Relaxed structures from a DFT study of Cl on C's site next to vanadium (V, which isn't a vacancy) on Si's site in SiC (P63mc); 4H polytype

They can include metastable forms, forms that only their symmetry keeps from distorting, and reference structures, such as a clean host or a free molecule. Many lattices were held, and may come from another functional. Learned potentials proposed many of the starting structures, and made any amorphous part.

A supercell with the defect (47 C, 1 Cl, 47 Si and 1 V atoms, charge -1, net moment 3 μB), relaxed in r2SCAN:
96
Lattice="9.2337 5.3311 0 -9.2337 5.3311 0 0 5.3311 10.0772" pbc="T T T"
Si -4.618 2.666 0.002
Si 1.537 2.669 0.001
Si -6.114 5.317 0.004
Si -3.038 5.337 0.034
Si -0.037 5.338 0.031
Si 3.038 5.318 0.006
Si -4.64 7.97 0.003
Si -1.539 7.995 0.004
Si 1.565 7.973 0.004
Si 5.878 5.166 0.109
Si 0.273 10.504 0.108
Si -1.538 3.322 0.235
C -1.543 2.64 1.948
C 1.535 2.663 1.887
C -6.155 5.33 1.888
C 3.077 5.328 1.889
C 6.133 5.32 1.911
C -3.112 5.359 1.917
C 0.031 5.36 1.915
C -4.631 7.997 1.888
C -1.54 7.998 1.89
C 1.55 8 1.889
C 4.618 7.992 1.886
C 0.022 10.651 1.911
Si 0.002 1.777 2.53
Si -4.619 4.448 2.526
Si 1.543 4.449 2.526
Si 4.589 4.427 2.542
Si -1.541 4.473 2.477
Si -6.158 7.1 2.527
Si -3.095 7.113 2.533
Si 0.017 7.115 2.535
Si 3.077 7.099 2.524
Si 6.152 7.108 2.532
Si -1.538 9.772 2.52
Si 1.566 9.759 2.542
C -1.538 4.443 4.393
C 1.552 4.431 4.397
C -6.155 7.098 4.416
C -3.089 7.122 4.407
C 0.012 7.122 4.409
C 3.077 7.099 4.414
C 6.15 7.108 4.417
C -4.618 9.768 4.424
C -1.537 9.792 4.385
C 1.542 9.769 4.424
C 4.606 9.761 4.396
C 0.006 12.44 4.416
Si -3.071 5.334 5.036
Si -0.006 5.334 5.037
Si 3.074 5.324 5.042
Si -7.69 7.997 5.039
Si -4.616 7.99 5.041
Si -1.539 7.998 5.046
Si 1.538 7.99 5.041
Si 4.611 7.996 5.039
Si 7.695 8.015 5.023
Si -3.074 10.666 5.039
Si -0.002 10.667 5.039
Si 3.082 10.654 5.043
C 0.162 5.241 6.88
C -4.612 7.988 6.928
C 1.536 7.989 6.926
C 4.596 7.972 6.927
C -1.537 8.187 6.879
C 5.992 10.571 6.88
C -6.127 10.653 6.929
C -3.084 10.688 6.924
C 0.008 10.69 6.923
C 3.048 10.653 6.931
C -1.539 13.343 6.918
C 1.559 13.306 6.928
V -1.54 6.223 7.152
Si 1.562 6.199 7.542
Si -3.075 8.91 7.549
Si -0.001 8.912 7.548
Si 6.126 8.875 7.538
Si 4.591 11.53 7.543
Si -1.539 11.569 7.545
Si 0.029 14.208 7.539
Si -6.147 8.879 7.552
Si 3.068 8.879 7.551
Si -4.612 11.548 7.557
Si 1.535 11.55 7.558
C -3.135 8.9 9.428
C 0.058 8.905 9.426
C 6.139 8.853 9.449
C -1.538 11.591 9.432
Cl -1.545 6.219 9.464
C 1.57 6.22 9.45
C -6.15 8.881 9.451
C 3.071 8.88 9.451
C 4.584 11.55 9.45
C -4.606 11.55 9.454
C 1.529 11.554 9.456
C 0.017 14.188 9.45

A supercell with the defect (47 C, 1 Cl, 47 Si and 1 V atoms, charge -1, net moment 3 μB), relaxed in HSE06:
96
Lattice="9.2337 5.3311 0 -9.2337 5.3311 0 0 5.3311 10.0772" pbc="T T T"
Si -4.618 2.667 -0.001
Si 1.537 2.669 -0.001
Si -6.114 5.317 0.002
Si -3.041 5.339 0.032
Si -0.034 5.34 0.03
Si 3.038 5.318 0.004
Si -4.641 7.969 0.003
Si -1.539 7.994 0.003
Si 1.566 7.972 0.003
Si 5.872 5.162 0.11
Si 0.278 10.5 0.109
Si -1.537 3.326 0.236
C 1.535 2.662 1.886
C -6.155 5.329 1.887
C 3.077 5.327 1.887
C 6.13 5.318 1.912
C -3.111 5.358 1.917
C 0.03 5.359 1.914
C -4.631 7.997 1.888
C -1.539 7.998 1.89
C 1.549 7.999 1.889
C 4.617 7.991 1.885
C 0.025 10.65 1.912
C -1.542 2.645 1.95
Si 0.003 1.778 2.53
Si -4.619 4.447 2.523
Si 1.543 4.448 2.523
Si 4.588 4.425 2.544
Si -1.54 4.474 2.486
Si -6.158 7.099 2.526
Si -3.094 7.112 2.534
Si 0.016 7.114 2.536
Si 3.077 7.098 2.524
Si 6.152 7.109 2.532
Si -1.538 9.772 2.517
Si 1.567 9.758 2.544
C -1.537 4.447 4.399
C 1.554 4.429 4.393
C -6.154 7.097 4.415
C -3.086 7.12 4.41
C 0.009 7.12 4.411
C 3.076 7.098 4.414
C 6.149 7.109 4.417
C -4.618 9.767 4.425
C -1.537 9.795 4.381
C 1.542 9.768 4.424
C 4.604 9.76 4.393
C 0.006 12.441 4.416
Si -3.078 5.33 5.037
Si 0.001 5.331 5.038
Si 3.074 5.323 5.042
Si -7.688 7.996 5.038
Si -4.615 7.988 5.041
Si -1.538 8.007 5.043
Si 1.537 7.989 5.041
Si 4.61 7.996 5.038
Si 7.695 8.017 5.023
Si -3.074 10.667 5.038
Si -0.003 10.668 5.038
Si 3.082 10.653 5.043
C 0.166 5.24 6.876
C -4.611 7.988 6.928
C 1.536 7.989 6.926
C 4.594 7.971 6.927
C -1.537 8.193 6.872
C 5.988 10.57 6.875
C -6.125 10.652 6.929
C -3.084 10.691 6.924
C 0.008 10.693 6.923
C 3.046 10.653 6.931
C -1.539 13.344 6.919
C 1.561 13.305 6.928
V -1.54 6.226 7.174
Si 1.564 6.197 7.538
Si -3.074 8.913 7.545
Si -0.002 8.916 7.544
Si 3.067 8.878 7.55
Si 6.123 8.876 7.535
Si 4.589 11.527 7.54
Si -1.539 11.571 7.544
Si 0.032 14.209 7.536
Si -6.146 8.878 7.55
Si -4.612 11.549 7.556
Si 1.535 11.55 7.557
C 1.57 6.219 9.448
C -3.134 8.901 9.428
C 0.058 8.907 9.425
C 6.138 8.851 9.448
C 4.583 11.549 9.449
C -1.538 11.59 9.432
C 0.018 14.187 9.449
Cl -1.545 6.217 9.512
C -6.15 8.882 9.45
C 3.071 8.88 9.45
C -4.607 11.551 9.453
C 1.53 11.555 9.456

A supercell with the defect (47 C, 1 Cl, 47 Si and 1 V atoms, charge -1, net moment 3 μB), relaxed in PBEsol:
96
Lattice="9.2337 5.3311 0 -9.2337 5.3311 0 0 5.3311 10.0772" pbc="T T T"
Si 1.544 2.672 0.004
Si 4.594 2.656 0.008
Si -6.129 5.317 0.008
Si 3.054 5.319 0.012
Si -3.073 5.358 0.016
Si -0.001 5.357 0.014
Si -1.54 7.993 0.006
Si 1.567 7.989 0.006
Si 4.611 8.001 0.004
Si 5.808 5.124 0.143
Si 0.318 10.482 0.133
Si -1.533 3.144 0.166
C -1.543 2.669 1.935
C 1.537 2.664 1.889
C -6.152 5.334 1.89
C -3.091 5.346 1.899
C 0.01 5.347 1.898
C 3.07 5.334 1.893
C 6.141 5.331 1.928
C -4.63 7.993 1.891
C -1.541 8.002 1.891
C 1.545 7.996 1.89
C 4.616 7.994 1.888
C 0.015 10.661 1.925
Si 0.002 1.778 2.529
Si -4.616 4.449 2.519
Si 4.59 4.431 2.529
Si -1.541 4.474 2.517
Si 1.541 4.45 2.52
Si -6.154 7.099 2.53
Si -3.092 7.111 2.526
Si 0.012 7.114 2.53
Si 3.073 7.099 2.526
Si 6.152 7.11 2.535
Si -1.537 9.782 2.521
Si 1.564 9.762 2.533
C -1.538 4.442 4.405
C 1.548 4.433 4.395
C -6.157 7.1 4.418
C -3.088 7.118 4.404
C 0.01 7.118 4.406
C 3.079 7.102 4.415
C 6.152 7.109 4.418
C -4.62 9.768 4.42
C -1.536 9.787 4.391
C 1.546 9.768 4.421
C 4.61 9.764 4.393
C 0.003 12.441 4.415
Si -3.076 5.337 5.034
Si -0.001 5.336 5.036
Si 3.075 5.326 5.039
Si -7.691 7.998 5.039
Si -4.617 7.993 5.038
Si -1.539 7.997 5.039
Si 1.54 7.993 5.038
Si 4.613 7.998 5.039
Si 7.695 8.007 5.03
Si -3.076 10.663 5.036
Si 0 10.664 5.035
Si 3.083 10.656 5.042
C 0.144 5.252 6.886
C -4.612 7.994 6.927
C 1.537 7.995 6.925
C 4.601 7.979 6.926
C -1.537 8.167 6.885
C 6.011 10.582 6.884
C -6.134 10.658 6.926
C -3.085 10.685 6.925
C 0.009 10.688 6.923
C 3.056 10.658 6.929
C -1.538 13.336 6.92
C 1.555 13.312 6.927
V -1.538 6.221 7.179
Si 1.559 6.209 7.546
Si -6.15 8.884 7.55
Si -3.077 8.909 7.548
Si 0.003 8.912 7.546
Si 6.134 8.875 7.544
Si 4.597 11.54 7.549
Si -1.539 11.561 7.547
Si 0.022 14.208 7.546
Si 3.071 8.884 7.551
Si -4.617 11.552 7.554
Si 1.539 11.553 7.555
C 1.574 6.235 9.445
C 6.15 8.84 9.441
C -6.147 8.885 9.446
C -3.12 8.913 9.441
C 0.048 8.919 9.438
C 3.069 8.885 9.447
C -1.538 11.567 9.445
C 4.579 11.568 9.445
C 0.008 14.182 9.445
Cl -1.552 6.231 9.456
C -4.618 11.556 9.452
C 1.538 11.56 9.454

A supercell with the defect (47 C, 1 Cl, 47 Si and 1 V atoms, charge -1, net moment 3 μB), relaxed in RPBE:
96
Lattice="9.2337 5.3311 0 -9.2337 5.3311 0 0 5.3311 10.0772" pbc="T T T"
Si 1.542 2.67 0.003
Si -6.125 5.317 0.006
Si -0.013 5.35 0.02
Si 3.049 5.319 0.009
Si -3.062 5.35 0.022
Si -4.64 7.982 0.005
Si -1.539 7.993 0.005
Si 1.566 7.985 0.005
Si 4.612 7.999 0.003
Si 5.839 5.142 0.128
Si 0.303 10.489 0.124
Si -1.535 3.237 0.202
C -1.543 2.656 1.944
C 1.536 2.663 1.888
C -6.153 5.332 1.889
C 3.073 5.331 1.891
C 6.137 5.326 1.923
C -3.099 5.35 1.906
C 0.019 5.352 1.904
C -4.63 7.994 1.889
C -1.54 7.999 1.891
C 1.547 7.997 1.889
C 4.616 7.992 1.887
C 0.018 10.657 1.921
Si 0.002 1.776 2.531
Si -4.618 4.448 2.521
Si 1.542 4.449 2.522
Si 4.589 4.428 2.534
Si -1.541 4.472 2.503
Si -6.155 7.099 2.529
Si -3.093 7.111 2.529
Si 0.014 7.114 2.532
Si 3.074 7.098 2.525
Si 6.151 7.108 2.535
Si -1.537 9.778 2.52
Si 1.565 9.761 2.536
C -1.538 4.443 4.4
C 1.55 4.432 4.395
C -6.157 7.099 4.417
C -3.088 7.119 4.405
C 0.01 7.119 4.407
C 3.078 7.1 4.414
C 6.15 7.109 4.418
C -4.62 9.768 4.422
C -1.537 9.789 4.388
C 1.544 9.768 4.422
C 4.608 9.762 4.394
C 0.004 12.44 4.416
Si -3.076 5.335 5.033
Si -0.001 5.335 5.035
Si 3.074 5.325 5.04
Si -7.691 7.997 5.039
Si -4.617 7.991 5.038
Si -1.539 7.999 5.04
Si 1.539 7.992 5.038
Si 4.612 7.997 5.039
Si 7.695 8.01 5.026
Si -3.076 10.664 5.037
Si -0.001 10.665 5.037
Si 3.082 10.655 5.042
C 0.154 5.245 6.883
C -4.612 7.991 6.927
C 1.537 7.992 6.925
C 4.598 7.975 6.926
C -1.537 8.178 6.882
C 6 10.575 6.881
C -6.13 10.656 6.927
C -3.085 10.687 6.925
C 0.009 10.689 6.923
C 3.052 10.656 6.929
C -1.538 13.339 6.919
C 1.558 13.309 6.927
V -1.539 6.221 7.172
Si 1.561 6.205 7.545
Si -3.078 8.91 7.548
Si 0.003 8.913 7.546
Si 6.131 8.873 7.541
Si 4.593 11.536 7.546
Si -1.539 11.564 7.546
Si 0.025 14.206 7.543
Si -6.149 8.882 7.55
Si 3.07 8.882 7.55
Si -4.615 11.55 7.555
Si 1.538 11.552 7.556
C 1.572 6.23 9.445
C 6.147 8.844 9.442
C -6.148 8.884 9.447
C -3.13 8.907 9.434
C 0.056 8.913 9.431
C 3.07 8.884 9.447
C -1.538 11.575 9.44
C 4.581 11.562 9.446
C 0.01 14.182 9.445
Cl -1.548 6.233 9.477
C -4.614 11.555 9.452
C 1.535 11.559 9.455

A supercell with the defect (79 C, 1 Cl, 79 Si and 1 V atoms, charge -1, net moment 3 μB), relaxed in r2SCAN:
160
Lattice="-6.1558 10.6622 0 7.6948 -2.6655 -10.0772 -12.3116 -5.3311 0" pbc="T T T"
Si -3.12 -5.343 -10.075
Si 4.62 -2.656 -10.071
Si -4.612 2.648 -10.071
Si -1.51 2.63 -10.071
Si 0.036 5.324 -10.069
Si -0.254 -5.486 -9.975
Si 0.054 -0.005 -10.04
Si 3.038 0.008 -10.045
Si -2.814 5.171 -9.968
Si 1.54 -1.989 -9.827
C -6.154 -5.335 -8.194
C -3.087 -5.338 -8.191
C -7.692 -2.653 -8.193
C -4.616 -2.667 -8.193
C -1.534 -2.662 -8.195
C 4.616 -2.663 -8.183
C -9.236 0 -8.195
C -6.155 0.005 -8.195
C -3.08 0 -8.198
C -0.034 0.031 -8.155
C 3.116 0.031 -8.16
C -10.775 2.665 -8.187
C -7.707 2.656 -8.193
C -4.612 2.665 -8.194
C -1.535 2.669 -8.183
C 1.537 2.668 -8.192
C -6.175 5.313 -8.167
C -3.057 5.318 -8.16
C 0.009 5.333 -8.18
C 1.544 -2.697 -8.121
Si -4.626 -6.219 -7.554
Si -6.16 -3.557 -7.56
Si -3.075 -3.555 -7.564
Si -0.001 -3.551 -7.551
Si -7.695 -0.883 -7.561
Si -4.615 -0.887 -7.563
Si -1.544 -0.877 -7.551
Si 1.54 -0.855 -7.615
Si -9.242 1.768 -7.553
Si -6.158 1.779 -7.563
Si -3.072 1.77 -7.556
Si 3.084 1.786 -7.552
Si -4.615 4.43 -7.551
Si 1.544 4.438 -7.552
Si 0 7.11 -7.551
Si 4.618 -0.873 -7.546
Si -0.004 1.783 -7.54
Si -7.726 4.422 -7.534
Si -1.511 4.427 -7.529
Si -3.074 7.112 -7.543
C -7.696 -6.221 -5.653
C -6.16 -3.567 -5.677
C -3.07 -3.561 -5.69
C -9.248 -3.549 -5.679
C -10.777 -0.888 -5.661
C -7.707 -0.878 -5.679
C -4.607 -0.88 -5.683
C -1.542 -0.891 -5.66
C 1.534 -0.876 -5.673
C -12.311 1.778 -5.658
C -9.237 1.777 -5.661
C -6.157 1.794 -5.694
C -3.079 1.779 -5.664
C -0.006 1.785 -5.65
C -10.776 4.442 -5.659
C -7.7 4.44 -5.659
C -4.615 4.449 -5.668
C -6.159 7.109 -5.667
C -3.072 7.109 -5.656
C -1.537 4.442 -5.648
Si -4.618 8.011 -5.053
Si -6.159 -5.325 -5.037
Si -7.694 -2.66 -5.037
Si -4.622 -2.661 -5.042
Si -1.542 -2.669 -5.043
Si -12.307 0.001 -5.032
Si -9.233 -0.004 -5.041
Si -6.155 -0.001 -5.041
Si -3.08 -0.005 -5.043
Si 0.003 -0.002 -5.045
Si 3.065 0.005 -5.049
Si -13.848 2.67 -5.032
Si -10.77 2.667 -5.033
Si -7.691 2.661 -5.038
Si -4.622 2.666 -5.041
Si -1.543 2.662 -5.027
Si 1.537 2.665 -5.035
Si -9.236 5.337 -5.039
Si -6.157 5.337 -5.045
Si -3.077 5.337 -5.033
C -9.253 -5.36 -3.152
C -7.86 -2.759 -3.193
C -4.452 -2.757 -3.2
C -9.237 -0.007 -3.152
C -3.079 -0.006 -3.153
C -0.006 -0.002 -3.15
C -6.153 0.185 -3.205
C -7.703 2.682 -3.156
C -4.604 2.694 -3.157
C -9.219 5.309 -3.151
C -6.151 5.335 -3.165
C -7.66 7.995 -3.151
C -4.611 7.99 -3.159
C -10.811 -2.667 -3.145
C -12.314 -0.001 -3.146
C -13.844 2.666 -3.145
C -10.771 2.664 -3.145
C -1.555 2.665 -3.143
C -12.311 5.336 -3.139
C -3.073 5.339 -3.149
V -6.154 -1.776 -2.925
Si -7.727 -4.456 -2.534
Si -10.782 -4.449 -2.528
Si -12.332 -1.78 -2.52
Si -9.261 -1.798 -2.533
Si -3.051 -1.795 -2.534
Si -13.848 0.892 -2.518
Si -10.769 0.884 -2.519
Si -7.691 0.905 -2.527
Si -4.618 0.912 -2.527
Si -1.547 0.883 -2.521
Si -15.393 3.541 -2.529
Si -12.306 3.555 -2.519
Si -9.223 3.55 -2.513
Si -6.155 3.563 -2.529
Si -3.083 3.565 -2.509
Si -10.743 6.211 -2.532
Si -7.687 6.217 -2.527
Si -4.616 6.219 -2.526
Si -6.14 8.883 -2.528
C -7.75 0.896 -0.655
C -4.558 0.903 -0.651
C -6.154 3.597 -0.651
C -10.78 -4.45 -0.629
C -12.328 -1.777 -0.625
C -9.263 -1.783 -0.621
Cl -6.152 -1.78 -0.613
C -13.848 0.892 -0.626
C -10.775 0.883 -0.625
C -1.538 0.885 -0.623
C -15.39 3.538 -0.631
C -9.218 3.548 -0.619
C -12.305 3.551 -0.625
C -3.084 3.567 -0.619
C -13.866 6.181 -0.623
C -10.758 6.187 -0.625
C -7.69 6.222 -0.626
C -4.613 6.224 -0.629
C -9.203 8.885 -0.621
C -6.143 8.886 -0.628
Si -15.388 0.001 0
Si -12.316 0.002 0
Si -9.235 0.007 0.001
Si -0.007 -0.001 0.001
Si -13.845 2.661 -0.001
Si -10.757 2.664 -0.003
Si -1.559 2.667 -0.001
Si -15.419 5.294 0
Si -6.15 5.338 -0.007
Si -4.613 7.989 -0.001
